Relaxed structures: I41/amd Sn(100) on Pnma PdGe(011)

7 cells of Sn(100) on 3 of PdGe(011), with [010] along [100]; the film is strained by −1.2% and −2.9% in the plane and +1.3% along its normal. The learned potential PET-MAD placed the film on the substrate, for up to three pairs of terminations. DFT then relaxed up to 6 Å on each side of the interface, with the rest of the substrate held and the rest of the film rigid, and the same atoms of each slab alone.

The interface (Ge48Pd48Sn56), relaxed in r2SCAN+rVV10:
152
Lattice="5.7658 0 0 0 21.6509 0 0 0 35.84" pbc="T T F"
Ge 1.898 0.418 6.883
Ge 0.997 4.028 6.88
Ge 1.898 7.635 6.883
Ge 0.997 11.245 6.88
Ge 1.898 14.852 6.883
Ge 0.997 18.462 6.88
Pd 2.859 2.593 7.741
Pd 0.03 6.201 7.734
Pd 2.859 9.81 7.741
Pd 0.03 13.418 7.734
Pd 2.859 17.026 7.741
Pd 0.03 20.635 7.734
Pd 0.079 1.876 7.976
Pd 2.811 5.485 7.982
Pd 0.079 9.093 7.976
Pd 2.811 12.702 7.982
Pd 0.079 16.31 7.976
Pd 2.811 19.919 7.982
Ge 3.95 0.41 8.666
Ge 4.706 4.018 8.668
Ge 3.95 7.627 8.666
Ge 4.706 11.235 8.668
Ge 3.95 14.844 8.666
Ge 4.706 18.451 8.668
Ge 1.784 2.065 9.871
Ge 1.099 5.673 9.871
Ge 1.784 9.282 9.871
Ge 1.099 12.89 9.871
Ge 1.784 16.499 9.871
Ge 1.099 20.107 9.871
Pd 5.719 0.582 10.666
Pd 2.931 4.191 10.669
Pd 5.719 7.799 10.666
Pd 2.931 11.408 10.669
Pd 5.719 15.016 10.666
Pd 2.931 18.625 10.669
Pd 0.007 3.562 10.998
Pd 2.877 7.171 10.997
Pd 0.007 10.779 10.998
Pd 2.877 14.388 10.997
Pd 0.007 17.996 10.998
Pd 2.877 21.605 10.997
Ge 3.948 2.083 11.819
Ge 4.701 5.692 11.819
Ge 3.948 9.3 11.819
Ge 4.701 12.909 11.819
Ge 3.948 16.517 11.819
Ge 4.701 20.126 11.819
Ge 1.09 0.173 12.9
Ge 1.81 3.807 12.899
Ge 1.076 7.402 12.908
Ge 1.796 10.998 12.901
Ge 1.076 14.633 12.899
Ge 1.808 18.227 12.909
Pd 5.749 2.311 13.695
Pd 2.901 13.137 13.697
Pd 2.906 5.922 13.762
Pd 5.748 9.521 13.768
Pd 5.744 16.747 13.762
Pd 2.901 20.347 13.77
Pd 2.844 1.692 14.034
Pd 0.04 12.515 14.032
Pd 0.047 5.293 14.071
Pd 2.849 8.877 14.06
Pd 2.839 16.118 14.073
Pd 0.034 19.702 14.058
Ge 4.004 3.803 14.833
Ge 4.652 14.627 14.835
Ge 4.692 0.201 14.858
Ge 4.669 7.413 14.908
Ge 3.957 11.026 14.862
Ge 3.981 18.237 14.91
Ge 0.997 1.866 15.996
Ge 1.113 9.085 16.05
Ge 1.886 12.691 15.996
Ge 1.776 5.521 16.068
Ge 1.106 16.349 16.069
Ge 1.775 19.904 16.052
Pd 2.897 0.412 16.648
Pd 5.751 11.244 16.652
Pd 2.811 3.286 16.909
Pd 5.698 3.998 16.894
Pd 2.924 7.685 16.94
Pd 0.075 14.116 16.92
Pd 2.952 14.826 16.884
Pd 5.723 18.51 16.936
Pd 5.753 6.921 17.127
Pd 2.878 10.595 17.115
Pd 2.896 17.746 17.129
Pd 0.007 21.418 17.106
Ge 3.835 5.457 17.782
Ge 4.817 9.173 17.811
Ge 4.81 16.288 17.786
Ge 3.838 19.996 17.814
Ge 4.614 1.882 17.883
Ge 4.028 12.718 17.886
Sn 0.202 3.618 19.892
Sn 2.748 8.175 19.92
Sn 2.676 14.423 19.895
Sn 0.19 0.414 19.983
Sn 0.139 6.654 19.965
Sn 2.698 11.209 19.977
Sn 2.733 17.463 19.97
Sn 0.119 19.017 19.955
Sn 2.867 2.032 20.136
Sn 0.03 12.841 20.12
Sn 2.926 5.098 20.288
Sn 5.732 9.767 20.291
Sn 5.717 15.91 20.285
Sn 2.911 20.603 20.276
Sn 0.037 0.764 23.022
Sn 0.078 3.811 22.99
Sn 0.017 6.918 23.023
Sn 2.903 7.954 23.035
Sn 2.846 11.05 23.032
Sn 2.832 14.115 22.979
Sn 2.831 17.188 23.037
Sn 0.032 19.327 23.047
Sn 2.936 1.727 23.117
Sn 5.702 13.136 23.102
Sn 2.972 4.81 23.184
Sn 5.717 10.062 23.18
Sn 5.693 16.286 23.176
Sn 2.935 20.251 23.163
Sn 0.007 0.116 26.084
Sn 2.885 2.371 26.086
Sn 0.007 3.209 26.084
Sn 2.885 5.464 26.086
Sn 0.007 6.302 26.084
Sn 2.885 8.557 26.086
Sn 0.007 9.395 26.084
Sn 2.885 11.65 26.086
Sn 0.007 12.488 26.084
Sn 2.885 14.743 26.086
Sn 0.007 15.581 26.084
Sn 2.885 17.836 26.086
Sn 0.007 18.674 26.084
Sn 2.885 20.929 26.086
Sn 5.76 0.786 29.017
Sn 2.878 1.717 29.026
Sn 5.76 3.879 29.017
Sn 2.878 4.81 29.026
Sn 5.76 6.972 29.017
Sn 2.878 7.903 29.026
Sn 5.76 10.065 29.017
Sn 2.878 10.996 29.026
Sn 5.76 13.158 29.017
Sn 2.878 14.089 29.026
Sn 5.76 16.251 29.017
Sn 2.878 17.182 29.026
Sn 5.76 19.344 29.017
Sn 2.878 20.275 29.026

The strained slab of I41/amd Sn(100) alone (Sn56), relaxed in r2SCAN+rVV10:
56
Lattice="5.7658 0 0 0 21.6509 0 0 0 22.4" pbc="T T F"
Sn 0.004 0.238 6.719
Sn 2.887 2.296 6.731
Sn 0.004 3.331 6.722
Sn 2.887 5.389 6.73
Sn 0.004 6.424 6.719
Sn 2.887 8.482 6.735
Sn 0.004 9.517 6.717
Sn 2.886 11.575 6.734
Sn 0.004 12.61 6.719
Sn 2.886 14.668 6.731
Sn 0.003 15.703 6.72
Sn 2.886 17.761 6.733
Sn 0.003 18.796 6.718
Sn 2.887 20.855 6.733
Sn 5.764 0.26 9.646
Sn 5.764 3.353 9.649
Sn 5.764 6.446 9.646
Sn 5.764 9.539 9.644
Sn 5.764 12.632 9.646
Sn 5.764 15.725 9.647
Sn 5.764 18.818 9.645
Sn 2.882 2.266 9.655
Sn 2.882 5.359 9.654
Sn 2.882 8.452 9.658
Sn 2.882 11.544 9.657
Sn 2.882 14.638 9.655
Sn 2.882 17.731 9.657
Sn 2.882 20.824 9.657
Sn 0.006 0.135 12.682
Sn 2.884 2.39 12.684
Sn 0.006 3.228 12.682
Sn 2.884 5.483 12.684
Sn 0.006 6.321 12.682
Sn 2.884 8.576 12.684
Sn 0.006 9.414 12.682
Sn 2.884 11.669 12.684
Sn 0.006 12.507 12.682
Sn 2.884 14.762 12.684
Sn 0.006 15.6 12.682
Sn 2.884 17.855 12.684
Sn 0.006 18.693 12.682
Sn 2.884 20.948 12.684
Sn 5.76 0.805 15.615
Sn 2.877 1.736 15.623
Sn 5.76 3.898 15.615
Sn 2.877 4.829 15.623
Sn 5.76 6.991 15.615
Sn 2.877 7.922 15.623
Sn 5.76 10.084 15.615
Sn 2.877 11.015 15.623
Sn 5.76 13.177 15.615
Sn 2.877 14.108 15.623
Sn 5.76 16.27 15.615
Sn 2.877 17.201 15.623
Sn 5.76 19.363 15.615
Sn 2.877 20.294 15.623
